Relaxed surfaces of TiO2 (C2/c)

Miller indices refer to the conventional cell with roughly a = 7.9 Å, b = 13.9 Å, c = 8.1 Å, beta = 120.6°. A slab's termination, or an adsorbate's site, needn't be the most stable one. Unless it was free, the lattice is the bulk crystal's, which may come from another functional.

A (100) slab (64 O and 32 Ti atoms), relaxed in r2SCAN:
96
Lattice="8.1215 0 0 0 13.9968 0 0 0 28.1981" pbc="T T F"
O 6.674 1.401 7.899
O 2.613 12.596 7.899
O 1.447 3.928 8.22
O 5.508 10.068 8.22
O 6.066 4.154 8.778
O 2.005 9.842 8.778
O 3.929 1.999 8.855
O 7.989 11.998 8.855
Ti 5.826 2.236 8.996
O 2.136 6.879 9.024
O 6.197 7.117 9.024
Ti 1.765 11.76 8.996
Ti 2.367 2.634 9.26
Ti 6.427 11.363 9.26
Ti 1.5 5.231 9.414
Ti 5.56 8.766 9.414
Ti 6.246 5.483 9.862
Ti 2.185 8.513 9.862
O 1.307 1.563 10.237
O 5.367 12.433 10.237
O 2.624 4.183 10.372
O 6.684 9.814 10.372
O 8.059 5.28 10.563
O 3.998 8.717 10.563
O 6.558 1.896 10.733
O 2.497 12.101 10.733
O 5 5.43 11.15
O 0.939 8.567 11.15
Ti 8.111 1.588 11.503
Ti 4.05 12.409 11.503
Ti 3.74 4.725 12.31
Ti 7.801 9.272 12.31
O 0.047 0.038 12.45
Ti 0.428 4.848 12.4
Ti 4.489 9.149 12.4
O 4.108 13.958 12.45
O 3.797 2.926 12.451
O 7.858 11.07 12.451
O 0.375 3.072 12.556
O 2.075 5.516 12.589
O 6.136 8.481 12.589
O 4.436 10.925 12.556
Ti 4.123 1.453 13.448
Ti 0.062 12.544 13.448
O 7.392 5.63 13.502
O 3.331 8.367 13.502
O 4.515 5.254 13.863
O 0.454 8.743 13.863
O 5.666 1.744 14.335
O 1.605 12.252 14.335
O 2.789 1.368 14.696
Ti 6.058 5.545 14.75
Ti 1.997 8.451 14.75
O 6.849 12.628 14.696
O 8.105 1.482 15.609
O 1.684 3.927 15.642
O 5.745 10.07 15.642
O 4.045 12.514 15.609
O 6.384 4.072 15.747
O 2.012 6.96 15.748
O 6.073 7.037 15.748
O 2.323 9.925 15.747
Ti 1.631 2.15 15.798
Ti 5.692 11.847 15.798
Ti 6.441 2.273 15.889
Ti 2.38 11.723 15.889
Ti 2.07 5.411 16.696
Ti 6.131 8.586 16.696
O 5.181 1.568 17.048
O 1.12 12.428 17.048
O 3.623 5.103 17.465
O 7.684 8.894 17.465
O 2.122 1.718 17.635
O 6.183 12.278 17.635
O 7.557 2.815 17.826
O 3.496 11.181 17.826
O 0.752 5.435 17.961
O 4.813 8.562 17.961
Ti 3.935 1.515 18.336
Ti 7.996 12.482 18.336
Ti 0.56 1.768 18.784
Ti 4.62 12.229 18.784
Ti 7.814 4.365 18.938
Ti 3.753 9.632 18.938
O 8.044 0.119 19.174
Ti 4.355 4.762 19.202
Ti 0.294 9.235 19.202
O 3.983 13.878 19.174
O 6.252 5 19.343
O 2.191 8.997 19.343
O 4.115 2.844 19.42
O 0.054 11.153 19.42
O 0.612 3.07 19.978
O 4.673 10.927 19.978
O 3.506 5.598 20.299
O 7.567 8.399 20.299

A (130) slab (48 O and 24 Ti atoms), relaxed in r2SCAN with the first 26 atoms held:
72
Lattice="8.1215 0 0 1.9439 12.3793 0 0 0 25.9883" pbc="T T F"
Ti 4.073 8.031 10.941
Ti 8.166 2.179 11.198
O 3.757 9.72 11.542
O 2.759 6.972 11.582
O 5.66 7.484 11.634
O 8.426 9.496 11.696
Ti 4.131 0.666 12.236
O 8.15 6.005 12.382
O 7.661 12.202 12.496
Ti 1.736 6.302 12.914
Ti 6.443 6.394 12.851
O 4.118 2.298 12.994
O 8.179 2.298 12.994
O 5.42 4.909 12.996
O 4.761 12.065 12.992
Ti 3.737 10.581 13.137
Ti 8.445 10.673 13.074
O 2.52 4.773 13.492
O 2.03 10.97 13.606
Ti 4.106 3.93 13.752
O 1.755 7.479 14.292
O 6.424 7.254 14.446
O 4.521 9.49 14.355
O 7.421 10.002 14.406
Ti 8.192 2.416 14.79
Ti 6.107 8.943 15.047
O 2.835 11.267 7.349
O 1.612 2.098 7.433
O 3.434 0.058 7.807
O 5.823 2.409 8.013
Ti 1.631 0.439 8.083
O 0.908 4.774 8.339
Ti 3.002 10.015 8.672
Ti 1.745 3.205 8.937
O 3.901 8.444 9.169
O 9.449 9.766 9.166
Ti 5.764 11.618 9.32
Ti 5.377 3.119 9.396
O 3.439 3.406 9.375
O 6.626 10.01 9.439
O 6.331 4.803 9.527
O 3.955 11.334 9.589
Ti 7.995 5.337 9.677
O 8.047 7.221 9.74
O 1.121 1.422 9.782
Ti 8.038 8.991 9.992
O 4.081 0.637 10.445
O 0.683 3.833 10.637
O 6.489 2.201 10.744
O 1.747 2.394 15.245
O 7.554 0.762 15.351
O 4.156 3.958 15.543
Ti 2.143 7.984 15.997
O 7.116 3.173 16.207
O 2.134 9.754 16.248
Ti 2.185 11.637 16.312
O 6.226 5.641 16.399
O 3.554 6.964 16.549
O 3.85 12.172 16.461
O 4.798 1.189 16.613
Ti 2.859 1.476 16.593
Ti 4.417 5.357 16.668
O 8.853 7.209 16.823
O 6.28 8.53 16.819
Ti 6.492 1.39 17.052
Ti 7.179 6.959 17.316
O 9.273 12.2 17.649
Ti 6.606 4.156 17.905
O 2.414 2.186 17.975
O 4.803 4.537 18.182
O 6.625 2.497 18.556
O 7.346 5.707 18.639

A (010) slab (32 O and 16 Ti atoms), relaxed in r2SCAN:
48
Lattice="7.8973 0 0 3.7805 7.0008 0 0 0 28.6968" pbc="T T F"
O 5.873 3.61 7.574
O 2.418 0 8.673
Ti 0.747 0.453 8.885
Ti 5.121 3.048 8.911
O 3.29 3.584 8.911
O 5.18 1.122 9.012
O 8.796 5.258 8.954
O 8.602 2.182 9.113
Ti 7.92 6.761 9.438
Ti 9.571 3.741 9.569
O 3.918 6.672 10.334
O 5.909 3.825 10.459
O 7.703 6.755 11.239
O 9.686 3.801 11.38
Ti 5.651 3.752 12.2
Ti 4.006 6.746 12.192
O 1.164 1.222 12.602
O 4.649 2.267 12.551
Ti 4.703 0.478 12.723
O 4.795 5.26 12.803
O 10.218 6.939 12.775
Ti 8.989 3.025 12.871
O 7.27 3.523 13.002
O 7.734 6.974 14.278
O 1.895 3.474 14.419
O 1.431 0.022 15.694
Ti 6.93 6.525 15.825
O 6.854 1.759 15.894
O 4.379 3.439 15.921
Ti 2.645 3.978 15.974
O 7.002 4.723 16.095
O 10.487 5.768 16.145
Ti 7.709 0.252 16.496
Ti 6.065 3.245 16.505
O 3.847 0.301 17.316
O 1.864 3.254 17.458
O 7.968 0.325 18.238
O 5.976 3.172 18.363
Ti 3.732 0.24 19.128
Ti 2.081 3.261 19.259
O 6.544 5.683 19.584
O 2.958 1.758 19.743
O 3.122 4.622 19.685
O 5.348 0.084 19.786
Ti 6.586 3.953 19.812
Ti 10.96 6.549 19.786
O 8.257 3.501 20.024
O 7.931 0.11 21.122

A (001) slab (64 O and 32 Ti atoms), relaxed in r2SCAN with the first 30 atoms held:
96
Lattice="8.05 0 0 0.1863 13.8338 0 0 0 28.5977" pbc="T T F"
O 8.058 2.976 12.071
O 4.126 9.893 12.071
O 2.327 6.848 12.562
O 6.446 13.765 12.562
O 5.864 6.836 13.052
O 1.932 13.753 13.052
Ti 7.933 3.339 13.835
O 3.469 4.397 13.842
Ti 4.001 10.256 13.835
O 7.587 11.314 13.842
Ti 2.26 5.739 13.993
Ti 6.378 12.655 13.993
O 0.617 4.982 14.109
O 4.735 11.899 14.109
O 6.196 3.262 14.299
O 2.264 10.179 14.299
O 3.724 1.542 14.488
O 7.842 8.459 14.488
Ti 2.081 0.786 14.604
Ti 6.199 7.703 14.604
O 0.872 2.128 14.756
Ti 4.459 3.185 14.763
O 4.99 9.045 14.756
Ti 0.527 10.102 14.763
O 2.595 6.605 15.545
O 6.713 13.522 15.545
O 6.132 6.593 16.036
O 2.2 13.51 16.036
O 4.333 3.548 16.527
O 0.401 10.465 16.527
O 6.806 2.888 6.554
O 5.986 12.203 7.176
O 8.025 0.397 7.449
O 1.481 3.605 7.446
Ti 8.025 2.328 7.458
Ti 4.374 11.71 7.892
Ti 7.426 12.79 8.127
O 3.482 12.965 8.427
O 4.196 4.106 8.552
Ti 2.419 4.504 8.615
O 0.385 11.27 8.583
O 4.412 10.313 9.094
O 7.685 2.738 9.315
O 2.069 6.123 9.435
O 6.594 13.209 9.697
Ti 4.414 3.48 10.229
Ti 0.461 10.433 10.185
O 2.456 3.478 10.263
O 1.315 8.799 10.344
O 1.315 0.721 10.44
O 5.239 7.733 10.399
O 4.965 1.827 10.614
Ti 0.821 2.448 10.557
Ti 5.109 9.549 10.574
O 6.801 10.161 10.778
Ti 1.474 7.079 10.878
Ti 5.379 0.089 10.989
O 7.842 6.439 11.045
O 5.25 4.77 11.123
O 1.351 11.606 11.221
O 4.032 13.014 11.226
Ti 6.051 6.414 11.335
Ti 2.229 13.177 11.379
Ti 6.23 0.264 17.218
Ti 2.409 7.027 17.262
O 4.427 0.427 17.371
O 7.109 1.835 17.377
O 3.21 8.671 17.475
O 0.618 7.003 17.552
Ti 3.081 13.352 17.609
Ti 6.985 6.362 17.719
O 1.658 3.28 17.819
Ti 3.35 3.892 18.024
Ti 7.639 10.993 18.041
O 3.495 11.614 17.984
O 3.22 5.708 18.199
O 7.145 12.72 18.157
O 7.145 4.643 18.254
O 6.004 9.964 18.335
Ti 7.998 3.008 18.413
Ti 4.046 9.962 18.369
O 1.865 0.233 18.901
O 6.39 7.318 19.163
O 0.774 10.703 19.282
O 4.048 3.128 19.503
O 8.075 2.171 20.014
Ti 6.04 8.937 19.982
O 4.264 9.336 20.046
O 4.977 0.476 20.171
Ti 1.033 0.652 20.47
Ti 4.086 1.731 20.706
Ti 0.435 11.113 21.14
O 0.435 13.045 21.148
O 6.979 9.836 21.151
O 2.474 1.238 21.422
O 1.653 10.554 22.043

A (111) slab (96 O and 48 Ti atoms), relaxed in r2SCAN with the first 54 atoms held:
144
Lattice="12.8144 0 0 2.564 15.8946 0 0 0 26.0979" pbc="T T F"
O 6.465 3.12 11.03
O 7.747 11.068 11.03
O 4.508 6.375 11.149
O 5.79 14.322 11.149
O 1.269 1.682 11.268
O 2.551 9.629 11.268
Ti 9.316 0.56 11.944
Ti 10.598 8.508 11.944
O 3.148 3.816 11.991
O 4.43 11.764 11.991
O 11.306 3.89 12.127
O 12.588 11.838 12.127
Ti 3.409 5.585 12.335
O 9.65 6.996 12.263
Ti 4.691 13.532 12.335
O 10.932 14.944 12.263
O 1.782 6.389 12.373
O 3.064 14.336 12.373
O 11.019 0.354 12.531
O 12.301 8.301 12.531
Ti 2.128 2.471 12.651
Ti 7.143 3.138 12.703
Ti 3.41 10.419 12.651
Ti 8.425 11.085 12.703
O 8.484 1.919 12.807
O 9.766 9.867 12.807
O 7.734 4.802 13.049
O 9.016 12.749 13.049
O 6.985 7.685 13.29
O 8.267 15.632 13.29
Ti 8.326 6.466 13.395
Ti 13.34 7.133 13.447
Ti 9.608 14.414 13.395
Ti 14.622 15.08 13.447
O 3.168 1.303 13.567
O 4.45 9.25 13.567
O 0.872 3.215 13.725
O 2.154 11.163 13.725
O 5.819 2.608 13.835
Ti 12.06 4.019 13.763
O 7.101 10.555 13.835
Ti 13.342 11.967 13.763
O 4.163 5.714 13.97
O 5.445 13.661 13.97
O 12.32 5.788 14.107
O 13.602 13.735 14.107
Ti 4.87 1.097 14.154
Ti 6.152 9.044 14.154
O 1.385 7.922 14.829
O 2.667 15.87 14.829
O 10.96 3.23 14.949
O 12.242 11.177 14.949
O 9.003 6.484 15.068
O 10.285 14.431 15.068
O 8.401 5.342 7.181
O 12.922 15.684 7.741
O 9.631 7.855 7.904
O 2.714 13.725 7.878
O 9.849 11.265 8.049
O 10.437 14.453 8.18
O 4.26 5.943 8.417
Ti 4.203 12.714 8.387
Ti 8.676 0.147 8.48
O 7.306 1.453 8.494
Ti 8.729 6.215 8.5
O 2.075 3.033 8.612
Ti 9.556 9.448 8.646
O 5.293 14.183 8.563
Ti 14.358 14.957 8.614
O 7.748 9.574 8.717
O 5.654 11.564 8.725
Ti 3.407 4.371 8.838
Ti 9.69 12.891 8.836
O 4.803 3.26 8.909
O 3.101 11.223 8.926
O 12.856 0.496 9.004
O 1.595 8.167 9.257
O 8.023 13.51 9.346
O 7.014 6.537 9.399
Ti 0.764 2.106 9.533
Ti 5.955 2.024 9.577
O 12.239 3.312 9.553
O 9.848 5.111 9.648
Ti 5.344 6.993 9.598
Ti 1.961 9.993 9.576
O 13.228 10.92 9.599
Ti 6.71 14.7 9.648
Ti 6.52 10.323 9.73
O 4.906 0.511 9.783
O 5.393 8.848 9.875
O 13.573 13.899 9.946
O 2.22 5.342 9.985
O 9.242 0.553 10.138
O 10.384 9.079 10.245
O 10.818 12.66 10.211
Ti 11.339 4.634 10.423
O 12.398 6.188 10.435
Ti 1.266 6.755 10.354
Ti 12.586 12.423 10.414
Ti 4.165 5.129 15.684
Ti 2.67 10.796 15.743
O 4.352 11.363 15.663
Ti 5.412 12.917 15.675
O 5.933 4.892 15.887
O 6.366 8.472 15.853
O 4.944 1.104 15.959
O 14.53 12.21 16.113
O 3.178 3.652 16.151
O 11.358 8.704 16.222
O 9.281 1.146 16.315
Ti 10.04 2.852 16.45
Ti 10.23 7.229 16.368
O 6.902 12.44 16.45
O 3.522 6.631 16.499
Ti 1.975 7.558 16.522
Ti 11.406 10.559 16.5
O 4.512 14.24 16.545
Ti 10.795 15.528 16.521
Ti 3.172 15.445 16.564
O 9.736 11.014 16.699
O 8.727 4.042 16.752
O 2.342 9.385 16.84
O 1.331 1.161 17.094
O 13.649 6.329 17.172
O 11.948 14.292 17.189
Ti 7.06 4.661 17.262
Ti 13.344 13.181 17.26
O 11.096 5.987 17.372
O 9.003 7.977 17.381
Ti 2.393 2.594 17.483
O 11.458 3.369 17.535
Ti 7.195 8.104 17.452
O 14.675 14.519 17.486
O 6.881 0.204 17.604
Ti 5.51 1.51 17.618
Ti 8.022 11.337 17.598
Ti 12.548 4.837 17.711
O 12.491 11.609 17.681
O 6.314 3.098 17.917
O 6.902 6.286 18.049
O 1.222 3.827 18.22
O 7.119 9.696 18.194
O 3.829 1.868 18.357
O 8.35 12.209 18.917
